Relaxed structures: R3m BaTiO3(11-20) on Pnnm PtO2(010)

2 cells of BaTiO3(11-20) on 3 of PtO2(010), with [1-102] along [101]; the film is strained by −2.8% and −3.4% in the plane and +1.9% along its normal. The learned potential PET-MAD placed the film on the substrate, for up to three pairs of terminations. DFT then relaxed up to 6 Å on each side of the interface, with the rest of the substrate held and the rest of the film rigid, and the same atoms of each slab alone.

The interface (14 Ba, 102 O, 30 Pt and 14 Ti atoms), relaxed in r2SCAN+rVV10:
160
Lattice="3.1543 4.5014 0 -6.3087 4.5014 0 0 0 56" pbc="T T F"
O -3.156 2.664 6.629
O -0.002 2.664 6.629
O -3.156 7.165 6.629
Pt -1.58 2.214 7.718
Pt -4.734 6.716 7.718
Pt -1.58 6.716 7.718
O -0.003 1.612 8.801
O -4.733 3.914 8.766
O -1.579 3.913 8.766
O 1.575 3.914 8.766
O -3.157 6.113 8.801
O -0.003 6.113 8.801
Pt -0.002 0.003 9.932
Pt -3.156 4.504 9.932
Pt -0.002 4.504 9.932
O -4.733 5.134 11.014
O -1.579 5.134 11.014
O 1.576 5.134 11.014
O -3.155 2.891 11.1
O 0 2.891 11.1
O -3.155 7.392 11.1
Pt -1.577 2.251 12.177
Pt 1.577 2.251 12.177
Pt -1.577 6.752 12.177
O 0 1.622 13.262
O -3.154 6.123 13.262
O 0 6.123 13.262
O -4.731 3.872 13.355
O -1.577 3.872 13.355
O 1.577 3.872 13.355
Pt 0 0 14.44
Pt -3.154 4.501 14.44
Pt 0 4.501 14.44
O -4.732 5.131 15.524
O -1.577 5.131 15.524
O 1.577 5.131 15.524
O -3.154 2.88 15.618
O 0 2.88 15.618
O -3.154 7.381 15.618
Pt -1.577 2.251 16.702
Pt 1.577 2.251 16.702
Pt -1.577 6.752 16.702
O 0 1.622 17.787
O -3.154 6.123 17.787
O 0 6.123 17.787
O -4.731 3.872 17.88
O -1.577 3.872 17.88
O 1.577 3.872 17.88
Pt 0 0 18.965
Pt -3.154 4.501 18.965
Pt 0 4.501 18.965
O -4.732 5.131 20.049
O -1.577 5.131 20.049
O 1.577 5.131 20.049
O -3.154 2.88 20.142
O 0 2.88 20.142
O -3.154 7.381 20.142
Pt -1.577 2.251 21.227
Pt 1.577 2.251 21.227
Pt -1.577 6.752 21.227
O 0 1.622 22.312
O -3.154 6.123 22.312
O 0 6.123 22.312
O -4.731 3.872 22.405
O -1.577 3.872 22.405
O 1.577 3.872 22.405
Pt -6.306 4.502 23.481
Pt -3.156 4.497 23.483
Pt -0.001 4.509 23.479
O 1.578 5.176 24.531
O -4.728 5.113 24.569
O -1.584 5.128 24.566
O -3.16 2.887 24.659
O 0.005 2.896 24.652
O -3.143 7.39 24.655
Pt -1.574 2.281 25.738
Pt -4.725 6.747 25.712
Pt -1.584 6.754 25.741
O 0.039 1.634 26.765
O 1.52 3.891 26.809
O -3.159 6.091 26.844
O -0.027 6.226 26.832
O -4.75 3.817 26.955
O -1.595 3.802 27.032
Pt 3.049 4.508 27.927
Pt 0.031 4.582 27.919
Pt -3.207 4.454 28.061
O 1.601 5.557 28.646
O -4.903 5.218 28.955
O -1.48 5.136 29.214
O -3.872 7.768 29.369
O -3.152 3.004 29.5
Ba -0.648 2.799 30.637
Ti -0.632 6.356 30.775
O 0.906 5.058 31.016
Ti 2.452 3.943 31.095
Ba -3.692 5.134 31.084
O -2.129 7.325 31.162
O 0.181 0.655 32.268
O -2.907 2.806 32.322
O 1.706 2.822 32.307
O -1.397 4.997 32.372
Ti -2.166 3.893 33.718
Ti 0.92 1.636 33.848
O -0.588 2.801 33.831
O -3.784 5.07 33.792
Ba 0.913 5.079 33.776
Ba -2.15 7.273 33.824
O 0.18 0.554 35.179
O -2.974 2.805 35.207
O 1.766 2.809 35.221
O -1.399 5.059 35.251
Ba -0.635 2.778 36.659
Ti 2.478 3.851 36.656
Ba -3.789 5.029 36.659
O 0.995 5.078 36.665
Ti -0.677 6.101 36.656
O -2.159 7.328 36.665
O 0.194 0.578 38.139
O -2.961 2.829 38.139
O 1.772 2.827 38.07
O -1.382 5.078 38.07
Ti 0.9 1.6 39.536
O -0.582 2.827 39.545
Ti -2.254 3.851 39.536
Ba 0.942 5.029 39.539
O -3.736 5.078 39.545
Ba -2.212 7.28 39.539
O 0.195 0.576 40.95
O -2.959 2.827 40.95
O 1.771 2.829 41.019
O -1.384 5.08 41.019
Ba -0.635 2.778 42.419
Ti 2.478 3.851 42.416
Ba -3.789 5.029 42.419
O 0.995 5.078 42.425
Ti -0.677 6.101 42.416
O -2.159 7.328 42.425
O 1.772 2.827 43.83
O -1.382 5.078 43.83
O 0.194 0.578 43.899
O -2.961 2.829 43.899
Ti 0.982 1.72 45.302
O -0.596 2.82 45.294
Ti -2.172 3.97 45.302
O -3.751 5.071 45.294
Ba 0.972 5.07 45.266
Ba -2.183 7.321 45.266
O 0.172 0.542 46.688
O -2.982 2.793 46.688
O 1.71 2.737 46.763
O -1.444 4.988 46.763
Ti 2.658 4.103 48.087
Ti -0.496 6.354 48.087
O 0.886 4.943 48.211
O -2.269 7.193 48.211
Ba -0.594 2.817 48.326
Ba -3.748 5.068 48.326
O 0.194 0.569 49.373
O -2.961 2.82 49.373

The strained slab of R3m BaTiO3(11-20) alone (14 Ba, 42 O and 14 Ti atoms), relaxed in r2SCAN+rVV10:
70
Lattice="3.1543 4.5014 0 -6.3087 4.5014 0 0 0 33.6" pbc="T T F"
O 1.729 2.684 6.981
O -2.957 2.76 6.976
Ba -0.613 2.741 8.043
Ba -3.751 4.98 8.041
O 0.982 4.988 8.19
O -2.182 7.245 8.207
Ti 2.412 3.663 8.26
Ti -0.479 6.291 8.27
O 0.249 0.58 9.522
O -1.453 4.896 9.507
O -2.985 2.706 9.709
O 1.782 2.773 9.712
Ti 0.916 1.537 11.019
O -0.594 2.75 11.044
Ti -2.176 3.876 11.047
O -3.746 4.999 11.039
Ba 0.965 4.982 11.061
Ba -2.186 7.231 11.064
O 0.195 0.498 12.433
O -2.95 2.764 12.477
O 1.777 2.756 12.524
O -1.376 5.012 12.471
Ba -0.619 2.729 13.916
Ti 2.494 3.802 13.913
Ba -3.773 4.98 13.916
O 1.012 5.029 13.922
Ti -0.66 6.052 13.913
O -2.142 7.279 13.922
O 1.789 2.778 15.327
O -1.366 5.029 15.327
O 0.21 0.529 15.395
O -2.944 2.78 15.395
Ti 0.917 1.551 16.793
O -0.565 2.778 16.802
Ti -2.237 3.802 16.793
O -3.72 5.029 16.802
Ba 0.958 4.98 16.796
Ba -2.196 7.231 16.796
O 0.211 0.527 18.207
O -2.943 2.778 18.207
O 1.787 2.78 18.275
O -1.367 5.031 18.275
Ba -0.619 2.729 19.676
Ti 2.494 3.802 19.673
Ba -3.773 4.98 19.676
O 1.012 5.029 19.682
Ti -0.66 6.052 19.673
O -2.142 7.279 19.682
O 1.789 2.778 21.087
O -1.366 5.029 21.087
O 0.21 0.529 21.155
O -2.944 2.78 21.155
Ba 0.988 5.021 22.522
Ba -2.166 7.272 22.522
Ti 0.999 1.671 22.558
O -0.58 2.771 22.551
Ti -2.155 3.921 22.558
O -3.734 5.022 22.551
O 0.189 0.493 23.945
O -2.966 2.744 23.945
O 1.727 2.688 24.02
O -1.427 4.939 24.02
Ti 2.675 4.054 25.343
Ti -0.479 6.305 25.343
O 0.902 4.894 25.468
O -2.252 7.144 25.468
Ba -0.577 2.768 25.583
Ba -3.732 5.019 25.583
O 0.21 0.52 26.63
O -2.944 2.771 26.63
